Relaxed structures: Fm-3m Cu(110) on R-3c LaAlO3(10-14)

9 cells of Cu(110) on 2 of LaAlO3(10-14), with [1-1-4] along [20-2-1]; the film is strained by −0.1% and −0.2% in the plane and +0.3% along its normal. The learned potential PET-MAD placed the film on the substrate, for up to three pairs of terminations. DFT then relaxed up to 6 Å on each side of the interface, with the rest of the substrate held and the rest of the film rigid, and the same atoms of each slab alone.

The interface (Al28Cu90La28O84), relaxed in r2SCAN+rVV10:
230
Lattice="0 7.5583 0 -10.6992 0 0 0 0 44.8" pbc="T T F"
O -9.023 3.75 6.978
O -3.673 3.75 6.978
O -7.03 7.53 6.981
O -1.681 7.53 6.981
La -8.033 1.843 7.928
La -2.683 1.843 7.928
La -8.016 5.625 7.928
O -5.384 5.625 7.95
La -2.667 5.625 7.928
O -0.035 5.625 7.95
O -10.662 1.844 7.952
O -5.313 1.844 7.952
Al -10.488 3.741 8.069
Al -5.138 3.741 8.069
Al -5.562 7.52 8.07
Al -0.212 7.52 8.07
O -6.793 3.704 9.079
O -1.443 3.704 9.079
O -9.258 7.483 9.084
O -3.909 7.483 9.084
O -6.54 0.001 9.58
O -1.19 0.001 9.58
O -9.511 3.781 9.578
O -4.161 3.781 9.578
La -10.692 1.851 10.683
O -8.101 1.855 10.656
La -5.343 1.851 10.683
O -2.752 1.855 10.656
Al -8.023 3.744 10.662
Al -2.673 3.744 10.662
O -7.946 5.633 10.657
La -5.358 5.63 10.683
O -2.597 5.633 10.657
La -0.008 5.63 10.683
Al -8.027 7.523 10.663
Al -2.677 7.523 10.663
O -6.571 3.674 11.875
O -1.222 3.674 11.875
O -9.477 7.453 11.877
O -4.128 7.453 11.877
O -6.819 0.045 12.143
O -1.47 0.045 12.143
O -9.23 3.824 12.144
O -3.88 3.824 12.144
O -10.549 1.861 13.337
La -8.024 1.861 13.337
O -5.199 1.861 13.337
La -2.675 1.861 13.337
Al -5.35 3.75 13.337
Al 0 3.75 13.337
La -8.024 5.64 13.337
O -5.5 5.64 13.337
La -2.675 5.64 13.337
O -0.15 5.64 13.337
Al -5.35 7.53 13.337
Al 0 7.53 13.337
O -6.762 3.647 14.597
O -1.413 3.647 14.597
O -9.287 7.427 14.597
O -3.937 7.427 14.597
O -6.612 0.081 14.747
O -1.262 0.081 14.747
O -9.437 3.861 14.747
O -4.087 3.861 14.747
O -8.175 1.868 16.007
La -5.35 1.868 16.007
O -2.825 1.868 16.007
La 0 1.868 16.007
Al -8.024 3.758 16.007
Al -2.675 3.758 16.007
O -7.874 5.647 16.007
La -5.35 5.647 16.007
O -2.524 5.647 16.007
La 0 5.647 16.007
Al -8.024 7.537 16.007
Al -2.675 7.537 16.007
O -6.612 3.655 17.267
O -1.262 3.655 17.267
O -9.437 7.434 17.267
O -4.087 7.434 17.267
O -6.762 0.089 17.417
O -1.413 0.089 17.417
O -9.287 3.868 17.417
O -3.937 3.868 17.417
O -10.549 1.875 18.677
La -8.024 1.875 18.677
O -5.199 1.875 18.677
La -2.675 1.875 18.677
Al -5.35 3.765 18.677
Al 0 3.765 18.677
La -8.024 5.654 18.677
O -5.5 5.654 18.677
La -2.675 5.654 18.677
O -0.15 5.654 18.677
Al -5.35 7.544 18.677
Al 0 7.544 18.677
O -6.81 3.685 19.885
O -1.474 3.683 19.865
O -9.237 7.473 19.889
O -3.895 7.471 19.892
O -1.229 0.074 20.142
O -9.475 3.835 20.146
O -6.566 0.061 20.16
O -4.137 3.845 20.157
La -10.682 1.882 21.325
La -5.348 1.891 21.348
La -5.35 5.667 21.349
O -2.586 5.663 21.345
La -0.01 5.669 21.332
O -8.077 1.878 21.373
O -2.787 1.888 21.377
Al -8.006 3.769 21.358
Al -2.664 3.785 21.352
O -7.945 5.662 21.358
Al -8.028 7.543 21.364
Al -2.689 7.547 21.36
O -1.162 3.714 22.418
O -6.519 3.772 22.477
O -9.494 7.521 22.486
O -4.165 7.478 22.498
O -1.486 0.039 22.907
O -9.199 3.791 22.915
O -6.827 0.008 22.981
O -3.872 3.873 22.962
O -10.646 1.887 23.942
Al -0.114 3.777 23.9
O -0.035 5.655 23.9
Al -10.604 7.537 23.923
Al -5.205 0.013 23.979
O -5.292 1.898 23.99
Al -5.487 3.772 23.976
La -8.093 1.837 24.101
La -2.652 1.947 24.055
La -8.041 5.607 24.097
O -5.405 5.687 24.136
La -2.66 5.739 24.158
O -1.58 3.803 24.956
O -3.756 0.11 25.117
O -6.944 3.682 25.064
O -9.233 7.473 25.135
Cu -2.471 0.606 26.726
Cu -4.811 1.612 26.691
Cu -5.986 5.836 26.717
Cu -0.087 7.508 26.657
Cu -7.159 2.639 26.779
Cu -9.578 3.372 26.783
Cu -1.236 4.133 26.796
Cu -8.38 6.777 26.812
Cu -3.655 4.907 26.907
Cu -6.591 0.426 27.874
Cu -0.68 1.99 27.893
Cu -3.033 2.793 27.915
Cu -10.162 5.433 27.944
Cu -8.96 1.306 27.952
Cu -5.377 3.716 27.996
Cu -7.809 4.664 27.968
Cu -1.813 6.213 27.951
Cu -4.245 7.042 28.008
Cu -2.435 0.76 29.215
Cu -4.813 1.608 29.198
Cu -7.186 2.498 29.222
Cu -9.59 3.322 29.23
Cu -1.249 4.119 29.212
Cu -6.011 5.831 29.212
Cu -8.382 6.714 29.235
Cu -0.026 7.521 29.188
Cu -3.593 4.981 29.292
Cu -6.591 0.377 30.465
Cu -8.967 1.225 30.483
Cu -0.653 2.036 30.469
Cu -3.03 2.873 30.473
Cu -5.402 3.729 30.49
Cu -7.792 4.573 30.485
Cu -10.164 5.416 30.476
Cu -1.815 6.256 30.488
Cu -4.215 7.088 30.498
Cu -2.43 0.792 31.735
Cu -4.814 1.63 31.73
Cu -7.189 2.469 31.739
Cu -9.572 3.311 31.738
Cu -1.245 4.144 31.733
Cu -6.001 5.83 31.729
Cu -8.371 6.673 31.737
Cu -0.048 7.512 31.73
Cu -3.615 4.988 31.757
Cu -6.592 0.37 33.007
Cu -8.97 1.21 33.007
Cu -0.648 2.05 33.007
Cu -3.026 2.89 33.007
Cu -5.404 3.73 33.007
Cu -7.781 4.57 33.007
Cu -10.159 5.409 33.007
Cu -1.837 6.249 33.007
Cu -4.215 7.089 33.007
Cu -2.431 0.79 34.245
Cu -4.809 1.63 34.245
Cu -7.186 2.47 34.245
Cu -9.564 3.309 34.245
Cu -1.242 4.149 34.245
Cu -3.62 4.989 34.245
Cu -5.998 5.829 34.245
Cu -8.375 6.669 34.245
Cu -0.054 7.508 34.245
Cu -6.59 0.369 35.483
Cu -8.967 1.209 35.483
Cu -0.646 2.049 35.483
Cu -3.023 2.889 35.483
Cu -5.401 3.728 35.483
Cu -7.778 4.568 35.483
Cu -10.156 5.408 35.483
Cu -1.834 6.248 35.483
Cu -4.212 7.088 35.483
Cu -2.43 0.787 36.779
Cu -4.808 1.627 36.779
Cu -7.185 2.467 36.779
Cu -9.563 3.307 36.779
Cu -1.241 4.146 36.779
Cu -3.619 4.986 36.779
Cu -5.996 5.826 36.779
Cu -8.374 6.666 36.779
Cu -0.052 7.505 36.779
Cu -6.591 0.366 37.918
Cu -8.969 1.206 37.918
Cu -0.647 2.046 37.918
Cu -3.025 2.886 37.918
Cu -5.403 3.726 37.918
Cu -7.78 4.565 37.918
Cu -10.158 5.405 37.918
Cu -1.836 6.245 37.918
Cu -4.214 7.085 37.918

The strained slab of Fm-3m Cu(110) alone (Cu90), relaxed in r2SCAN+rVV10:
90
Lattice="0 7.5583 0 -10.6992 0 0 0 0 25.6" pbc="T T F"
Cu -2.435 0.781 7.2
Cu -4.813 1.619 7.2
Cu -7.191 2.459 7.2
Cu -9.568 3.3 7.2
Cu -1.246 4.14 7.2
Cu -3.623 4.981 7.2
Cu -6 5.822 7.2
Cu -8.378 6.662 7.2
Cu -0.057 7.501 7.2
Cu -6.595 0.361 8.341
Cu -8.973 1.201 8.34
Cu -0.652 2.041 8.339
Cu -3.029 2.881 8.338
Cu -5.407 3.721 8.336
Cu -7.784 4.561 8.336
Cu -10.161 5.4 8.337
Cu -1.839 6.24 8.338
Cu -4.217 7.08 8.34
Cu -2.434 0.781 9.646
Cu -4.811 1.622 9.647
Cu -7.188 2.462 9.646
Cu -9.567 3.301 9.646
Cu -1.245 4.141 9.646
Cu -3.623 4.98 9.646
Cu -6.001 5.819 9.646
Cu -8.378 6.659 9.647
Cu -0.056 7.5 9.646
Cu -6.595 0.362 10.893
Cu -8.972 1.202 10.893
Cu -0.65 2.041 10.893
Cu -3.028 2.881 10.893
Cu -5.405 3.721 10.893
Cu -7.784 4.561 10.893
Cu -10.161 5.4 10.893
Cu -1.84 6.24 10.893
Cu -4.218 7.08 10.893
Cu -2.434 0.782 12.159
Cu -4.811 1.622 12.159
Cu -7.189 2.461 12.159
Cu -9.567 3.301 12.159
Cu -1.245 4.141 12.159
Cu -3.623 4.981 12.159
Cu -6.001 5.82 12.159
Cu -8.378 6.66 12.159
Cu -0.056 7.5 12.159
Cu -6.595 0.362 13.424
Cu -8.973 1.202 13.424
Cu -0.651 2.042 13.424
Cu -3.029 2.882 13.424
Cu -5.407 3.721 13.424
Cu -7.784 4.561 13.424
Cu -10.162 5.401 13.424
Cu -1.84 6.241 13.424
Cu -4.218 7.081 13.424
Cu -2.434 0.782 14.662
Cu -4.812 1.621 14.662
Cu -7.189 2.461 14.662
Cu -9.567 3.301 14.662
Cu -1.245 4.141 14.662
Cu -3.623 4.981 14.662
Cu -6 5.82 14.662
Cu -8.378 6.66 14.662
Cu -0.056 7.5 14.662
Cu -6.592 0.361 15.9
Cu -8.97 1.201 15.9
Cu -0.649 2.04 15.9
Cu -3.026 2.88 15.9
Cu -5.404 3.72 15.9
Cu -7.781 4.56 15.9
Cu -10.159 5.4 15.9
Cu -1.837 6.239 15.9
Cu -4.215 7.079 15.9
Cu -2.433 0.779 17.196
Cu -4.81 1.619 17.196
Cu -7.188 2.458 17.196
Cu -9.566 3.298 17.196
Cu -1.244 4.138 17.196
Cu -3.622 4.978 17.196
Cu -5.999 5.817 17.196
Cu -8.377 6.657 17.196
Cu -0.055 7.497 17.196
Cu -6.594 0.358 18.335
Cu -8.972 1.198 18.335
Cu -0.65 2.038 18.335
Cu -3.028 2.877 18.335
Cu -5.406 3.717 18.335
Cu -7.783 4.557 18.335
Cu -10.161 5.397 18.335
Cu -1.839 6.237 18.335
Cu -4.217 7.076 18.335

The interface (Al28Cu90La28O84), relaxed in r2SCAN+rVV10:
230
Lattice="0 7.5583 0 -10.6992 0 0 0 0 44.8" pbc="T T F"
O -6.368 3.742 6.973
O -1.018 3.742 6.973
O -6.383 7.544 7.017
O -1.034 7.544 7.017
O -8.215 1.871 7.881
O -2.865 1.871 7.881
O -8.096 5.635 7.941
La -5.431 5.641 7.938
O -2.747 5.635 7.941
La -0.081 5.641 7.938
La -5.407 1.87 7.974
La -0.058 1.87 7.974
Al -7.858 3.738 8.063
Al -2.508 3.738 8.063
Al -7.878 7.549 8.085
Al -2.529 7.549 8.085
O -9.392 3.794 9.239
O -4.043 3.794 9.239
O -9.45 7.492 9.162
O -4.1 7.492 9.162
O -6.765 3.668 9.489
O -1.415 3.668 9.489
O -6.826 0.053 9.556
O -1.476 0.053 9.556
O -10.573 1.863 10.699
La -8.053 1.879 10.724
O -5.223 1.863 10.699
La -2.703 1.879 10.724
Al -5.355 3.751 10.68
Al -0.006 3.751 10.68
La -8.053 5.626 10.677
O -5.439 5.645 10.66
La -2.703 5.626 10.677
O -0.089 5.645 10.66
Al -10.692 7.535 10.678
Al -5.343 7.535 10.678
O -9.265 7.44 11.92
O -3.915 7.44 11.92
O -6.688 3.67 12.034
O -1.338 3.67 12.034
O -9.368 3.849 12.023
O -4.018 3.849 12.023
O -6.576 0.06 12.141
O -1.226 0.06 12.141
O -8.175 1.868 13.354
La -5.35 1.868 13.354
O -2.825 1.868 13.354
La 0 1.868 13.354
Al -8.024 3.758 13.354
Al -2.675 3.758 13.354
O -7.874 5.647 13.354
La -5.35 5.647 13.354
O -2.524 5.647 13.354
La 0 5.647 13.354
Al -8.024 7.537 13.354
Al -2.675 7.537 13.354
O -6.612 3.655 14.614
O -1.262 3.655 14.614
O -9.437 7.434 14.614
O -4.087 7.434 14.614
O -6.762 0.089 14.764
O -1.413 0.089 14.764
O -9.287 3.868 14.764
O -3.937 3.868 14.764
O -10.549 1.875 16.024
La -8.024 1.875 16.024
O -5.199 1.875 16.024
La -2.675 1.875 16.024
Al -5.35 3.765 16.024
Al 0 3.765 16.024
La -8.024 5.654 16.024
O -5.5 5.654 16.024
La -2.675 5.654 16.024
O -0.15 5.654 16.024
Al -5.35 7.544 16.024
Al 0 7.544 16.024
O -6.762 3.662 17.284
O -1.413 3.662 17.284
O -9.287 7.441 17.284
O -3.937 7.441 17.284
O -6.612 0.096 17.434
O -1.262 0.096 17.434
O -9.437 3.875 17.434
O -4.087 3.875 17.434
O -8.175 1.882 18.694
La -5.35 1.882 18.694
O -2.825 1.882 18.694
La 0 1.882 18.694
Al -8.024 3.772 18.694
Al -2.675 3.772 18.694
O -7.874 5.662 18.694
La -5.35 5.662 18.694
O -2.524 5.662 18.694
La 0 5.662 18.694
Al -8.024 7.551 18.694
Al -2.675 7.551 18.694
O -6.572 3.685 19.91
O -1.213 3.692 19.901
O -1.358 0.083 20.049
O -4.036 7.442 20.026
O -9.377 7.461 20.031
O -6.714 0.082 20.053
O -9.249 3.871 20.157
O -3.905 3.884 20.154
La -8.036 1.865 21.322
O -5.198 1.887 21.337
La -2.702 1.882 21.339
Al -5.365 0.001 21.39
Al -0.008 0.002 21.375
O -10.565 1.895 21.358
Al -5.362 3.766 21.384
Al -0.004 3.786 21.367
La -8.03 5.677 21.39
O -5.478 5.663 21.414
La -2.689 5.692 21.375
O -0.078 5.671 21.392
O -6.864 3.638 22.497
O -1.496 3.706 22.475
O -1.36 0.079 22.636
O -6.728 0.159 22.647
O -9.395 7.526 22.842
O -4.065 7.507 22.809
O -9.508 3.815 22.941
O -4.168 3.832 22.913
Al -2.589 3.788 23.943
Al -2.584 0.027 23.973
O -2.82 1.909 23.965
La -0.056 1.935 24.025
Al -7.928 3.75 23.962
O -8.008 5.654 23.972
O -2.656 5.689 23.952
Al -7.898 7.555 24.001
La -5.314 1.829 24.149
La -0.061 5.732 24.133
O -8.234 1.866 24.241
La -5.33 5.609 24.18
O -6.46 3.696 25.026
O -1.116 3.824 25.006
O -1.23 0.143 25.224
O -6.506 7.444 25.215
Cu -2.732 0.355 26.677
Cu -8.656 2.039 26.697
Cu -7.483 6.38 26.738
Cu -0.324 1.032 26.847
Cu -6.26 3.023 26.834
Cu -3.862 3.753 26.789
Cu -1.488 4.494 26.785
Cu -5.068 7.211 26.755
Cu -9.77 5.418 26.937
Cu -4.455 1.678 27.917
Cu -10.392 3.242 27.935
Cu -3.312 5.847 27.896
Cu -6.847 0.886 28.025
Cu -2.095 2.425 27.993
Cu -8.041 4.18 27.993
Cu -5.656 5.095 27.972
Cu -9.217 7.529 28
Cu -0.931 6.583 28.055
Cu -2.695 0.369 29.22
Cu -8.629 2.078 29.231
Cu -1.513 4.54 29.233
Cu -7.441 6.279 29.233
Cu -5.065 7.13 29.249
Cu -0.323 1.197 29.273
Cu -6.233 2.93 29.253
Cu -3.877 3.754 29.25
Cu -9.832 5.396 29.329
Cu -6.853 0.807 30.526
Cu -4.468 1.644 30.501
Cu -2.108 2.474 30.518
Cu -10.423 3.307 30.511
Cu -8.031 4.161 30.521
Cu -5.655 5.01 30.513
Cu -3.283 5.845 30.491
Cu -0.913 6.678 30.541
Cu -9.227 7.524 30.518
Cu -2.695 0.381 31.765
Cu -0.315 1.225 31.781
Cu -8.635 2.063 31.767
Cu -6.254 2.901 31.774
Cu -3.88 3.745 31.775
Cu -1.505 4.578 31.767
Cu -9.823 5.418 31.798
Cu -7.445 6.259 31.77
Cu -5.066 7.101 31.769
Cu -6.852 0.801 33.045
Cu -4.474 1.641 33.045
Cu -2.097 2.481 33.045
Cu -10.418 3.321 33.045
Cu -8.041 4.161 33.045
Cu -5.663 5.001 33.045
Cu -3.285 5.84 33.045
Cu -0.908 6.68 33.045
Cu -9.229 7.52 33.045
Cu -2.692 0.381 34.284
Cu -0.314 1.221 34.284
Cu -8.636 2.061 34.284
Cu -6.258 2.901 34.284
Cu -3.88 3.74 34.284
Cu -1.503 4.58 34.284
Cu -9.824 5.42 34.284
Cu -7.447 6.26 34.284
Cu -5.069 7.1 34.284
Cu -6.855 0.8 35.522
Cu -4.477 1.64 35.522
Cu -2.1 2.48 35.522
Cu -10.421 3.32 35.522
Cu -8.044 4.16 35.522
Cu -5.666 4.999 35.522
Cu -3.288 5.839 35.522
Cu -0.911 6.679 35.522
Cu -9.232 7.519 35.522
Cu -2.693 0.378 36.818
Cu -0.315 1.218 36.818
Cu -8.637 2.058 36.818
Cu -6.259 2.898 36.818
Cu -3.882 3.737 36.818
Cu -1.504 4.577 36.818
Cu -9.826 5.417 36.818
Cu -7.448 6.257 36.818
Cu -5.07 7.097 36.818
Cu -6.853 0.797 37.957
Cu -4.475 1.637 37.957
Cu -2.098 2.477 37.957
Cu -10.419 3.317 37.957
Cu -8.042 4.157 37.957
Cu -5.664 4.996 37.957
Cu -3.287 5.836 37.957
Cu -0.909 6.676 37.957
Cu -9.23 7.516 37.957

The interface (Al28Cu90La28O84), relaxed in r2SCAN+rVV10:
230
Lattice="0 7.5583 0 -10.6992 0 0 0 0 44.8" pbc="T T F"
O -7.047 3.746 6.975
O -1.698 3.746 6.975
O -9.006 7.523 6.973
O -3.656 7.523 6.973
O -10.644 1.879 7.936
La -8.034 1.887 7.94
O -5.295 1.879 7.936
La -2.684 1.887 7.94
La -8.015 5.663 7.94
O -5.403 5.656 7.938
La -2.665 5.663 7.94
O -0.053 5.656 7.938
Al -5.57 3.759 8.06
Al -0.221 3.759 8.06
Al -10.479 7.539 8.06
Al -5.129 7.539 8.06
O -6.769 0.034 9.118
O -1.42 0.034 9.118
O -9.282 3.813 9.123
O -3.932 3.813 9.123
O -6.559 3.696 9.55
O -1.21 3.696 9.55
O -9.491 7.476 9.549
O -4.142 7.476 9.549
La -10.697 1.863 10.688
O -8.128 1.865 10.666
La -5.348 1.863 10.688
O -2.779 1.865 10.666
Al -8.01 3.753 10.672
Al -2.66 3.753 10.672
O -7.919 5.645 10.665
La -5.352 5.641 10.689
O -2.57 5.645 10.665
La -0.003 5.641 10.689
Al -8.039 7.532 10.671
Al -2.69 7.532 10.671
O -6.644 0.058 11.962
O -1.294 0.058 11.962
O -9.403 3.838 11.964
O -4.054 3.838 11.964
O -6.74 3.661 12.072
O -1.391 3.661 12.072
O -9.307 7.439 12.073
O -3.958 7.439 12.073
O -10.549 1.861 13.347
La -8.024 1.861 13.347
O -5.199 1.861 13.347
La -2.675 1.861 13.347
Al -5.35 3.75 13.347
Al 0 3.75 13.347
La -8.024 5.64 13.347
O -5.5 5.64 13.347
La -2.675 5.64 13.347
O -0.15 5.64 13.347
Al -5.35 7.53 13.347
Al 0 7.53 13.347
O -6.762 3.647 14.607
O -1.413 3.647 14.607
O -9.287 7.427 14.607
O -3.937 7.427 14.607
O -6.612 0.081 14.757
O -1.262 0.081 14.757
O -9.437 3.861 14.757
O -4.087 3.861 14.757
O -8.175 1.868 16.017
La -5.35 1.868 16.017
O -2.825 1.868 16.017
La 0 1.868 16.017
Al -8.024 3.758 16.017
Al -2.675 3.758 16.017
O -7.874 5.647 16.017
La -5.35 5.647 16.017
O -2.524 5.647 16.017
La 0 5.647 16.017
Al -8.024 7.537 16.017
Al -2.675 7.537 16.017
O -6.612 3.655 17.276
O -1.262 3.655 17.276
O -9.437 7.434 17.276
O -4.087 7.434 17.276
O -6.762 0.089 17.427
O -1.413 0.089 17.427
O -9.287 3.868 17.427
O -3.937 3.868 17.427
O -10.549 1.875 18.686
La -8.024 1.875 18.686
O -5.199 1.875 18.686
La -2.675 1.875 18.686
Al -5.35 3.765 18.686
Al 0 3.765 18.686
La -8.024 5.654 18.686
O -5.5 5.654 18.686
La -2.675 5.654 18.686
O -0.15 5.654 18.686
Al -5.35 7.544 18.686
Al 0 7.544 18.686
O -6.715 0.067 19.993
O -1.374 0.062 19.983
O -9.306 3.872 19.957
O -3.975 3.862 19.98
O -6.641 3.678 20.087
O -1.304 3.695 20.073
O -9.387 7.439 20.067
O -4.049 7.462 20.081
O -8.141 1.87 21.336
La -0.014 5.658 21.338
La -10.693 1.872 21.35
La -5.353 1.874 21.353
O -2.761 1.871 21.35
Al -8.056 3.746 21.364
Al -2.711 3.762 21.367
O -7.884 5.643 21.404
La -5.343 5.65 21.355
O -2.62 5.655 21.393
Al -7.995 7.548 21.374
Al -2.652 7.553 21.371
O -1.231 0.024 22.54
O -4.16 3.736 22.527
O -9.52 3.833 22.469
O -6.571 0.105 22.562
O -6.809 3.621 22.949
O -1.478 3.734 22.887
O -9.243 7.487 22.881
O -3.902 7.539 22.948
O -10.654 1.881 23.922
Al -10.583 3.759 23.933
O -5.415 5.635 23.948
Al -5.214 3.764 23.998
O -0.066 5.649 23.964
Al -5.495 7.519 23.998
Al -0.104 7.557 23.956
La -2.663 1.941 24.099
La -8.048 5.581 24.055
La -2.608 5.702 24.095
La -8.043 1.779 24.185
O -5.278 1.839 24.227
O -9.1 3.731 24.977
O -3.764 3.885 25.092
O -1.503 0.077 25.154
O -6.919 7.38 25.17
Cu 0.001 0.092 26.658
Cu -4.818 1.776 26.663
Cu -5.999 6.023 26.691
Cu -8.35 6.983 26.723
Cu -2.406 0.811 26.812
Cu -9.562 3.469 26.801
Cu -1.21 4.221 26.774
Cu -3.637 4.986 26.776
Cu -7.142 2.714 26.907
Cu -8.979 1.388 27.949
Cu -0.634 2.169 27.941
Cu -7.765 4.815 27.929
Cu -10.121 5.606 27.898
Cu -4.206 7.189 27.875
Cu -6.562 0.577 28
Cu -2.993 2.938 27.953
Cu -5.419 3.906 27.981
Cu -1.833 6.293 27.957
Cu -0.071 0.086 29.188
Cu -2.415 0.895 29.232
Cu -4.79 1.779 29.184
Cu -9.549 3.485 29.214
Cu -1.212 4.28 29.226
Cu -3.612 5.11 29.218
Cu -5.984 6.005 29.196
Cu -8.363 6.847 29.218
Cu -7.205 2.631 29.29
Cu -6.582 0.523 30.491
Cu -8.982 1.353 30.485
Cu -0.636 2.192 30.474
Cu -3.01 3.034 30.475
Cu -5.396 3.879 30.482
Cu -7.768 4.735 30.475
Cu -10.148 5.57 30.467
Cu -1.831 6.384 30.481
Cu -4.207 7.235 30.461
Cu -0.052 0.097 31.728
Cu -2.428 0.936 31.733
Cu -4.798 1.78 31.718
Cu -9.555 3.464 31.731
Cu -1.23 4.297 31.734
Cu -3.612 5.139 31.734
Cu -5.984 5.98 31.726
Cu -8.369 6.817 31.733
Cu -7.183 2.621 31.753
Cu -6.585 0.52 33.002
Cu -8.962 1.36 33.002
Cu -0.641 2.2 33.002
Cu -3.018 3.039 33.002
Cu -5.396 3.879 33.002
Cu -7.774 4.719 33.002
Cu -10.151 5.559 33.002
Cu -1.83 6.399 33.002
Cu -4.207 7.238 33.002
Cu -0.046 0.1 34.241
Cu -2.424 0.939 34.241
Cu -4.801 1.779 34.241
Cu -7.179 2.619 34.241
Cu -9.556 3.459 34.241
Cu -1.235 4.299 34.241
Cu -3.612 5.138 34.241
Cu -5.99 5.978 34.241
Cu -8.368 6.818 34.241
Cu -6.582 0.519 35.478
Cu -8.96 1.359 35.478
Cu -0.638 2.198 35.478
Cu -3.016 3.038 35.478
Cu -5.393 3.878 35.478
Cu -7.771 4.718 35.478
Cu -10.148 5.558 35.478
Cu -1.827 6.397 35.478
Cu -4.204 7.237 35.478
Cu -0.045 0.097 36.775
Cu -2.422 0.937 36.775
Cu -4.8 1.776 36.775
Cu -7.178 2.616 36.775
Cu -9.555 3.456 36.775
Cu -1.234 4.296 36.775
Cu -3.611 5.136 36.775
Cu -5.989 5.975 36.775
Cu -8.366 6.815 36.775
Cu -6.584 0.516 37.913
Cu -8.961 1.355 37.913
Cu -0.64 2.195 37.913
Cu -3.017 3.035 37.913
Cu -5.395 3.875 37.913
Cu -7.773 4.715 37.913
Cu -10.15 5.554 37.913
Cu -1.829 6.394 37.913
Cu -4.206 7.234 37.913
